Relaxed structures: Fm-3m Al(100) on Pnma Co2Si(101)

12 cells of Al(100) on 3 of Co2Si(101), with [011] along [10-1]; the film is strained by +0.4% and −2.4% in the plane and +1.3% along its normal. The learned potential PET-MAD placed the film on the substrate, for up to three pairs of terminations. DFT then relaxed up to 6 Å on each side of the interface, with the rest of the substrate held and the rest of the film rigid, and the same atoms of each slab alone.

The interface (Al72Co72Si36), relaxed in r2SCAN+rVV10:
180
Lattice="0 8.4718 0 -10.9778 0 0 0 0 35.84" pbc="T T F"
Co -10.063 1.48 6.744
Co -6.404 1.48 6.744
Co -2.744 1.48 6.744
Si -8.233 5.409 6.94
Si -4.574 5.409 6.94
Si -0.915 5.409 6.94
Co -8.232 0.106 7.12
Co -4.573 0.106 7.12
Co -0.913 0.106 7.12
Co -10.063 6.699 7.062
Co -6.404 6.699 7.062
Co -2.745 6.699 7.062
Co -10.063 4.085 7.302
Co -6.404 4.085 7.302
Co -2.745 4.085 7.302
Si -8.233 2.569 7.466
Si -4.574 2.569 7.466
Si -0.914 2.569 7.466
Si -10.062 0.013 8.476
Si -6.403 0.013 8.476
Si -2.744 0.013 8.476
Co -8.233 6.841 8.789
Co -4.574 6.841 8.789
Co -0.914 6.841 8.789
Co -10.063 2.362 9.023
Co -6.404 2.362 9.023
Co -2.744 2.362 9.023
Co -8.234 4.197 9.077
Co -4.575 4.197 9.077
Co -0.916 4.197 9.077
Si -10.063 5.526 9.217
Si -6.404 5.526 9.217
Si -2.744 5.526 9.217
Co -8.233 0.713 9.605
Co -4.574 0.713 9.605
Co -0.915 0.713 9.605
Co -10.063 7.467 10.476
Co -6.404 7.467 10.476
Co -2.745 7.467 10.476
Si -8.233 2.667 10.787
Si -4.574 2.667 10.787
Si -0.914 2.667 10.787
Co -10.063 3.984 10.921
Co -6.404 3.984 10.921
Co -2.745 3.984 10.921
Co -8.234 5.801 10.979
Co -4.575 5.801 10.979
Co -0.915 5.801 10.979
Co -10.062 1.369 11.268
Co -6.403 1.369 11.268
Co -2.744 1.369 11.268
Si -8.233 8.101 11.611
Si -4.574 8.101 11.611
Si -0.915 8.101 11.611
Si -10.063 5.801 12.353
Si -6.4 5.794 12.366
Si -2.748 5.794 12.366
Co -8.221 4.076 12.693
Co -4.574 4.072 12.707
Co -0.926 4.076 12.693
Co -8.226 1.461 13.013
Co -4.573 1.463 13.025
Co -0.921 1.461 13.013
Co -10.063 8.096 12.974
Co -6.401 8.103 12.994
Co -2.746 8.103 12.994
Si -10.063 2.8 13.128
Si -6.395 2.786 13.18
Si -2.752 2.786 13.181
Co -8.231 6.419 13.539
Co -4.574 6.42 13.546
Co -0.917 6.419 13.54
Co -10.062 4.725 14.364
Co -6.403 4.743 14.398
Co -2.744 4.743 14.398
Si -8.233 8.414 14.728
Si -4.573 8.418 14.725
Si -0.914 8.414 14.728
Co -10.062 1.287 14.806
Co -6.39 1.283 14.913
Co -2.756 1.282 14.914
Co -8.203 3.087 14.927
Co -0.943 3.087 14.927
Co -4.573 3.081 14.966
Co -10.062 7.041 15.122
Co -6.417 7.071 15.158
Co -2.729 7.072 15.158
Si -8.238 5.348 15.634
Si -0.908 5.348 15.635
Si -4.573 5.358 15.623
Si -10.061 3.108 16.189
Si -6.443 3.078 16.413
Si -2.704 3.078 16.412
Co -8.258 1.35 16.7
Co -0.888 1.35 16.699
Si -10.062 0.068 16.754
Co -4.574 1.358 16.837
Si -6.444 0.035 16.893
Si -2.702 0.036 16.895
Co -8.282 7.243 16.945
Co -0.864 7.244 16.945
Co -4.573 7.254 16.853
Co -10.061 5.42 16.951
Co -6.458 5.466 17.035
Co -2.688 5.466 17.035
Co -4.573 3.8 17.386
Co -8.347 3.628 17.534
Co -0.8 3.628 17.528
Al -10.058 1.883 18.552
Al -4.57 5.735 18.682
Al -10.059 7.073 18.805
Al -4.573 8.363 18.824
Al -7.357 1.595 18.891
Al -1.778 1.598 18.894
Al -6.692 4.216 19.023
Al -2.443 4.219 19.025
Al -7.169 6.949 18.982
Al -1.972 6.952 18.984
Al -4.567 2.39 19.12
Al -10.067 4.474 19.083
Al -8.714 0.182 20.85
Al -0.424 0.18 20.851
Al -8.68 3.007 20.922
Al -0.457 3.005 20.93
Al -5.978 0.186 21.002
Al -3.16 0.187 21
Al -8.662 5.814 21.035
Al -0.478 5.814 21.037
Al -5.913 5.795 21.112
Al -3.226 5.795 21.113
Al -5.958 2.984 21.233
Al -3.177 2.985 21.233
Al -10.057 1.578 22.942
Al -7.357 1.562 23.011
Al -1.78 1.561 23.011
Al -10.057 4.38 23.026
Al -10.057 7.223 22.977
Al -7.329 7.242 22.998
Al -4.569 7.237 23.011
Al -1.808 7.243 22.998
Al -4.568 1.533 23.064
Al -7.344 4.419 23.058
Al -4.568 4.415 23.097
Al -1.793 4.419 23.059
Al -8.685 0.167 25.038
Al -5.941 0.167 25.038
Al -3.196 0.167 25.038
Al -0.452 0.167 25.038
Al -8.685 2.99 25.038
Al -5.941 2.99 25.038
Al -3.196 2.99 25.038
Al -0.452 2.99 25.038
Al -8.685 5.814 25.038
Al -5.941 5.814 25.038
Al -3.196 5.814 25.038
Al -0.452 5.814 25.038
Al -10.06 1.579 27.07
Al -7.316 1.579 27.07
Al -4.571 1.579 27.07
Al -1.827 1.579 27.07
Al -10.06 4.403 27.07
Al -7.316 4.403 27.07
Al -4.571 4.403 27.07
Al -1.827 4.403 27.07
Al -10.06 7.226 27.07
Al -7.316 7.226 27.07
Al -4.571 7.226 27.07
Al -1.827 7.226 27.07
Al -8.688 0.164 29.114
Al -5.943 0.164 29.114
Al -3.198 0.164 29.114
Al -0.454 0.164 29.114
Al -8.688 2.988 29.114
Al -5.943 2.988 29.114
Al -3.198 2.988 29.114
Al -0.454 2.988 29.114
Al -8.688 5.812 29.114
Al -5.943 5.812 29.114
Al -3.198 5.812 29.114
Al -0.454 5.812 29.114

The strained slab of Fm-3m Al(100) alone (Al72), relaxed in r2SCAN+rVV10:
72
Lattice="0 8.4718 0 -10.9778 0 0 0 0 24" pbc="T T F"
Al -10.049 1.556 6.975
Al -7.304 1.556 6.975
Al -4.56 1.556 6.975
Al -1.815 1.556 6.975
Al -10.049 4.38 6.975
Al -7.304 4.38 6.975
Al -4.56 4.38 6.975
Al -1.815 4.38 6.975
Al -10.049 7.204 6.975
Al -7.304 7.204 6.975
Al -4.56 7.204 6.975
Al -1.815 7.204 6.975
Al -8.676 0.144 8.99
Al -5.932 0.144 8.99
Al -3.187 0.144 8.99
Al -0.443 0.144 8.99
Al -8.676 2.968 8.99
Al -5.932 2.968 8.99
Al -3.187 2.968 8.99
Al -0.443 2.968 8.99
Al -8.676 5.792 8.99
Al -5.932 5.792 8.99
Al -3.187 5.792 8.99
Al -0.443 5.792 8.99
Al -10.048 1.556 10.971
Al -7.304 1.556 10.971
Al -4.559 1.556 10.971
Al -1.815 1.556 10.971
Al -10.048 4.38 10.971
Al -7.304 4.38 10.971
Al -4.559 4.38 10.971
Al -1.815 4.38 10.971
Al -10.048 7.204 10.971
Al -7.304 7.204 10.971
Al -4.559 7.204 10.971
Al -1.815 7.204 10.971
Al -8.676 0.144 13.016
Al -5.931 0.144 13.016
Al -3.187 0.144 13.016
Al -0.442 0.144 13.016
Al -8.676 2.968 13.016
Al -5.931 2.968 13.016
Al -3.187 2.968 13.016
Al -0.442 2.968 13.016
Al -8.676 5.792 13.016
Al -5.931 5.792 13.016
Al -3.187 5.792 13.016
Al -0.442 5.792 13.016
Al -10.051 1.556 15.047
Al -7.306 1.556 15.047
Al -4.562 1.556 15.047
Al -1.818 1.556 15.047
Al -10.051 4.38 15.047
Al -7.306 4.38 15.047
Al -4.562 4.38 15.047
Al -1.818 4.38 15.047
Al -10.051 7.204 15.047
Al -7.306 7.204 15.047
Al -4.562 7.204 15.047
Al -1.818 7.204 15.047
Al -8.678 0.142 17.092
Al -5.934 0.142 17.092
Al -3.189 0.142 17.092
Al -0.445 0.142 17.092
Al -8.678 2.966 17.092
Al -5.934 2.966 17.092
Al -3.189 2.966 17.092
Al -0.445 2.966 17.092
Al -8.678 5.79 17.092
Al -5.934 5.79 17.092
Al -3.189 5.79 17.092
Al -0.445 5.79 17.092

The interface (Al72Co72Si36), relaxed in r2SCAN+rVV10:
180
Lattice="0 8.4718 0 -10.9778 0 0 0 0 35.84" pbc="T T F"
Si -10.063 2.813 6.578
Si -6.404 2.813 6.578
Si -2.745 2.813 6.578
Co -8.233 1.147 6.867
Co -4.574 1.147 6.867
Co -0.915 1.147 6.867
Co -10.059 5.1 7.187
Co -6.399 5.1 7.187
Co -2.74 5.1 7.187
Co -8.233 6.932 7.172
Co -4.574 6.932 7.172
Co -0.915 6.932 7.172
Si -10.062 8.226 7.191
Si -6.403 8.226 7.191
Si -2.744 8.226 7.191
Co -8.234 3.404 7.677
Co -4.575 3.404 7.677
Co -0.915 3.404 7.677
Co -10.062 1.683 8.534
Co -6.403 1.683 8.534
Co -2.744 1.683 8.534
Si -8.232 5.392 8.804
Si -4.572 5.392 8.804
Si -0.913 5.392 8.804
Co -8.232 0.041 8.994
Co -4.573 0.041 8.994
Co -0.914 0.041 8.994
Co -10.063 6.737 8.98
Co -6.404 6.737 8.98
Co -2.745 6.737 8.98
Co -10.061 4.096 9.304
Co -6.402 4.096 9.304
Co -2.743 4.096 9.304
Si -8.232 2.35 9.685
Si -4.573 2.35 9.685
Si -0.914 2.35 9.685
Si -10.062 0.073 10.401
Si -6.403 0.073 10.401
Si -2.744 0.073 10.401
Co -8.233 6.806 10.721
Co -4.573 6.806 10.721
Co -0.914 6.806 10.721
Co -10.063 2.365 11.039
Co -6.404 2.365 11.039
Co -2.745 2.365 11.039
Co -8.232 4.192 11.053
Co -4.573 4.192 11.053
Co -0.914 4.192 11.053
Si -10.062 5.51 11.212
Si -6.403 5.51 11.212
Si -2.744 5.51 11.212
Co -8.233 0.681 11.561
Co -4.574 0.681 11.561
Co -0.915 0.681 11.561
Co -10.063 7.475 12.422
Co -6.393 7.482 12.432
Co -2.755 7.482 12.432
Si -8.227 2.652 12.753
Si -4.574 2.659 12.77
Si -0.921 2.652 12.753
Co -10.063 3.985 12.919
Co -6.397 3.987 12.918
Co -2.75 3.987 12.918
Co -8.23 5.811 12.925
Co -4.573 5.801 12.933
Co -0.917 5.811 12.926
Co -10.063 1.37 13.261
Co -6.393 1.378 13.297
Co -2.755 1.377 13.297
Si -8.226 8.107 13.601
Si -4.574 8.148 13.626
Si -0.922 8.107 13.601
Si -10.063 5.837 14.283
Si -6.413 5.825 14.289
Si -2.734 5.822 14.291
Co -8.22 4.061 14.626
Co -0.927 4.061 14.629
Co -4.574 4.036 14.693
Co -8.221 1.444 15.007
Co -0.927 1.446 15.005
Co -10.063 8.115 14.972
Co -6.41 8.114 15.029
Co -2.738 8.113 15.028
Co -4.575 1.484 15.055
Si -10.062 2.759 15.168
Si -6.4 2.753 15.341
Si -2.748 2.753 15.34
Co -4.573 6.425 15.422
Co -8.238 6.437 15.484
Co -0.909 6.436 15.486
Co -10.062 4.755 16.239
Co -6.43 4.785 16.271
Co -2.717 4.782 16.277
Si -4.575 8.323 16.592
Si -8.229 8.378 16.685
Si -0.919 8.379 16.683
Co -10.063 1.211 16.849
Co -8.313 3.074 16.851
Co -0.829 3.071 16.853
Co -6.388 1.187 17.03
Co -2.763 1.185 17.023
Co -4.577 3.178 17.158
Co -10.062 7.045 17.207
Si -8.271 5.297 17.427
Si -0.874 5.295 17.429
Si -4.573 5.396 17.358
Co -6.387 7.04 17.384
Co -2.761 7.041 17.387
Al -10.06 3.068 18.523
Al -6.919 3.025 18.633
Al -2.285 3.057 18.584
Al -4.577 1.399 18.716
Al -10.06 0.258 18.996
Al -7.067 0.269 19.13
Al -2.071 0.296 19.127
Al -4.566 7.112 19.126
Al -10.057 6.045 19.3
Al -4.596 3.972 19.436
Al -7.095 6.078 19.456
Al -2.026 6.103 19.46
Al -8.668 1.922 20.922
Al -0.469 1.928 20.92
Al -5.937 1.983 21.123
Al -3.199 1.989 21.114
Al -8.682 4.644 21.105
Al -0.454 4.647 21.105
Al -8.668 7.58 21.161
Al -0.463 7.588 21.162
Al -5.961 4.814 21.408
Al -3.178 4.81 21.386
Al -5.917 7.626 21.362
Al -3.216 7.63 21.362
Al -10.056 0.557 23.089
Al -7.343 0.586 23.149
Al -10.057 3.325 23.115
Al -10.057 6.142 23.133
Al -4.566 0.59 23.196
Al -1.791 0.588 23.15
Al -7.333 3.34 23.157
Al -4.566 3.332 23.212
Al -1.803 3.342 23.152
Al -7.362 6.205 23.227
Al -1.774 6.202 23.223
Al -4.564 6.202 23.278
Al -8.684 1.958 25.192
Al -5.939 1.958 25.192
Al -3.195 1.958 25.192
Al -0.45 1.958 25.192
Al -8.684 4.782 25.192
Al -5.939 4.782 25.192
Al -3.195 4.782 25.192
Al -0.45 4.782 25.192
Al -8.684 7.606 25.192
Al -5.939 7.606 25.192
Al -3.195 7.606 25.192
Al -0.45 7.606 25.192
Al -10.059 0.546 27.224
Al -7.314 0.546 27.224
Al -4.57 0.546 27.224
Al -1.825 0.546 27.224
Al -10.059 3.37 27.224
Al -7.314 3.37 27.224
Al -4.57 3.37 27.224
Al -1.825 3.37 27.224
Al -10.059 6.194 27.224
Al -7.314 6.194 27.224
Al -4.57 6.194 27.224
Al -1.825 6.194 27.224
Al -8.686 1.956 29.268
Al -5.942 1.956 29.268
Al -3.197 1.956 29.268
Al -0.453 1.956 29.268
Al -8.686 4.78 29.268
Al -5.942 4.78 29.268
Al -3.197 4.78 29.268
Al -0.453 4.78 29.268
Al -8.686 7.604 29.268
Al -5.942 7.604 29.268
Al -3.197 7.604 29.268
Al -0.453 7.604 29.268

The interface (Al72Co72Si36), relaxed in r2SCAN+rVV10:
180
Lattice="0 8.4718 0 -10.9778 0 0 0 0 38.4" pbc="T T F"
Co -8.232 3.285 7.662
Co -4.573 3.285 7.662
Co -0.913 3.285 7.662
Co -10.062 1.684 8.423
Co -6.402 1.684 8.423
Co -2.743 1.684 8.423
Si -8.233 5.34 8.658
Si -4.574 5.34 8.658
Si -0.914 5.34 8.658
Co -8.232 0.065 8.821
Co -4.572 0.065 8.821
Co -0.913 0.065 8.821
Co -10.063 6.662 8.847
Co -6.404 6.662 8.847
Co -2.744 6.662 8.847
Co -10.063 4.033 9.087
Co -6.404 4.033 9.087
Co -2.744 4.033 9.087
Si -8.232 2.279 9.578
Si -4.573 2.279 9.578
Si -0.914 2.279 9.578
Si -10.062 0.059 10.161
Si -6.402 0.059 10.161
Si -2.743 0.059 10.161
Co -8.233 6.818 10.521
Co -4.574 6.818 10.521
Co -0.914 6.818 10.521
Co -10.063 2.379 10.885
Co -6.404 2.379 10.885
Co -2.745 2.379 10.885
Co -8.233 4.197 10.869
Co -4.574 4.197 10.869
Co -0.915 4.197 10.869
Si -10.062 5.517 10.996
Si -6.403 5.517 10.996
Si -2.744 5.517 10.996
Co -8.233 0.678 11.381
Co -4.574 0.678 11.381
Co -0.915 0.678 11.381
Co -10.063 7.486 12.21
Co -6.404 7.486 12.21
Co -2.745 7.486 12.21
Si -8.233 2.653 12.589
Si -4.574 2.653 12.589
Si -0.914 2.653 12.589
Co -10.063 3.987 12.728
Co -6.404 3.987 12.728
Co -2.745 3.987 12.728
Co -8.234 5.813 12.75
Co -4.575 5.813 12.75
Co -0.916 5.813 12.75
Co -10.063 1.349 13.063
Co -6.404 1.349 13.063
Co -2.744 1.349 13.063
Si -8.233 8.101 13.397
Si -4.574 8.101 13.397
Si -0.915 8.101 13.397
Si -10.064 5.81 14.146
Si -6.408 5.794 14.147
Si -2.742 5.794 14.147
Co -8.235 4.087 14.486
Co -4.574 4.083 14.478
Co -0.914 4.087 14.486
Co -8.242 1.453 14.805
Co -4.574 1.453 14.799
Co -0.906 1.453 14.805
Co -10.063 8.1 14.77
Co -6.406 8.086 14.782
Co -2.743 8.086 14.782
Si -10.063 2.809 14.941
Si -6.409 2.796 14.94
Si -2.739 2.796 14.94
Co -8.229 6.424 15.33
Co -4.575 6.435 15.297
Co -0.92 6.424 15.331
Co -6.409 4.723 16.205
Co -2.74 4.723 16.205
Co -10.064 4.762 16.197
Si -8.242 8.409 16.516
Si -4.575 8.395 16.486
Si -0.907 8.408 16.516
Co -6.427 1.259 16.643
Co -2.723 1.259 16.643
Co -10.064 1.306 16.68
Co -8.265 3.098 16.694
Co -4.575 3.092 16.677
Co -0.885 3.098 16.694
Co -10.064 7.094 16.938
Co -6.428 7.053 16.997
Co -2.721 7.053 16.997
Si -4.575 5.457 17.334
Si -8.177 5.409 17.449
Si -0.972 5.409 17.45
Si -6.431 3.033 18.05
Si -2.719 3.033 18.05
Si -10.064 3.225 18.121
Co -4.575 1.455 18.428
Si -10.064 0.08 18.559
Si -6.397 0.123 18.616
Si -2.753 0.123 18.616
Co -8.266 1.522 18.622
Co -0.884 1.522 18.622
Co -10.063 5.449 18.683
Co -4.575 7.325 18.706
Co -8.23 7.313 18.844
Co -0.92 7.312 18.845
Co -6.247 5.133 18.877
Co -2.903 5.133 18.877
Al -4.575 3.374 19.943
Al -10.065 1.776 20.411
Al -7.484 3.198 20.405
Al -1.668 3.199 20.405
Al -10.065 6.973 20.544
Al -4.575 0.407 20.593
Al -10.065 4.308 20.625
Al -4.576 5.998 20.605
Al -7.513 5.968 20.689
Al -1.64 5.969 20.69
Al -7.734 0.33 20.756
Al -1.418 0.33 20.756
Al -5.976 1.84 22.46
Al -3.176 1.841 22.46
Al -5.932 4.577 22.548
Al -3.221 4.577 22.549
Al -5.972 7.425 22.608
Al -3.181 7.425 22.608
Al -8.713 1.784 22.76
Al -0.44 1.784 22.76
Al -8.657 4.604 22.77
Al -0.497 4.604 22.77
Al -8.714 7.38 22.818
Al -0.439 7.381 22.818
Al -7.287 0.373 24.648
Al -4.577 0.365 24.569
Al -1.866 0.373 24.648
Al -7.293 3.185 24.646
Al -4.577 3.156 24.562
Al -1.861 3.185 24.647
Al -4.577 5.978 24.622
Al -10.066 0.358 24.712
Al -10.066 3.187 24.698
Al -10.066 5.985 24.733
Al -7.286 5.995 24.685
Al -1.868 5.995 24.685
Al -8.693 1.768 26.672
Al -5.949 1.768 26.672
Al -3.204 1.768 26.672
Al -0.46 1.768 26.672
Al -8.693 4.592 26.672
Al -5.949 4.592 26.672
Al -3.204 4.592 26.672
Al -0.46 4.592 26.672
Al -8.693 7.416 26.672
Al -5.949 7.416 26.672
Al -3.204 7.416 26.672
Al -0.46 7.416 26.672
Al -10.069 0.356 28.704
Al -7.324 0.356 28.704
Al -4.58 0.356 28.704
Al -1.835 0.356 28.704
Al -10.069 3.18 28.704
Al -7.324 3.18 28.704
Al -4.58 3.18 28.704
Al -1.835 3.18 28.704
Al -10.069 6.004 28.704
Al -7.324 6.004 28.704
Al -4.58 6.004 28.704
Al -1.835 6.004 28.704
Al -8.696 1.766 30.748
Al -5.951 1.766 30.748
Al -3.207 1.766 30.748
Al -0.462 1.766 30.748
Al -8.696 4.59 30.748
Al -5.951 4.59 30.748
Al -3.207 4.59 30.748
Al -0.462 4.59 30.748
Al -8.696 7.414 30.748
Al -5.951 7.414 30.748
Al -3.207 7.414 30.748
Al -0.462 7.414 30.748
